Relaxed surfaces of CrCuTe2 (P-3m1)

Miller indices refer to the conventional cell with roughly a = 4.0 Å, c = 6.1 Å. A slab's termination, or an adsorbate's site, needn't be the most stable one. Unless it was free, the lattice is the bulk crystal's, which may come from another functional.

A (0001) slab (2 Cr, 2 Cu and 4 Te atoms, net moment 0.4 μB), relaxed in r2SCAN with the first 4 atoms held:
8
Lattice="4.1159 0 0 -2.058 3.5645 0 0 0 24.65" pbc="T T F"
Te 0 2.376 10.081
Cu 0 0 11.577
Te 2.058 1.188 13.073
Cr 0 0 14.543
Te 2.058 1.188 7.233
Cr 0 0 8.594
Te 0 2.376 16.384
Cu 0 0 17.108
